Relaxed structures from a DFT study of the gas-phase protolysis SnCl4 + CH3OH → Sn(CH3O)Cl3 + HCl

They can include metastable forms and fragments. Learned potentials proposed many of the starting structures.

A free molecule (1 C, 3 Cl, 3 H, 1 O and 1 Sn atoms, singlet), relaxed in ωB97X-D3(BJ):
9
pbc="F F F"
Sn -0.666 1.179 0.154
C 0.881 -1.223 -0.259
H 1.822 -1.606 -0.681
H 0.852 -1.476 0.816
H 0.039 -1.726 -0.767
O 0.86 0.187 -0.471
Cl -0.332 3.366 -0.358
Cl -2.565 0.392 -0.846
Cl -0.891 0.906 2.412

The reactants' complex (1 C, 4 Cl, 4 H, 1 O and 1 Sn atoms, singlet), relaxed in ωB97X-D3(BJ):
11
pbc="F F F"
Sn 0.284 -0.737 1.437
Cl -0.084 1.505 1.794
Cl 2.165 -1.241 0.227
Cl 0.98 -1.388 3.541
Cl -1.617 -2.028 1.266
C -0.041 0.896 -1.536
H 1.052 0.905 -1.45
H -0.322 0.748 -2.59
H -0.449 1.843 -1.154
O -0.502 -0.216 -0.754
H -1.466 -0.286 -0.78
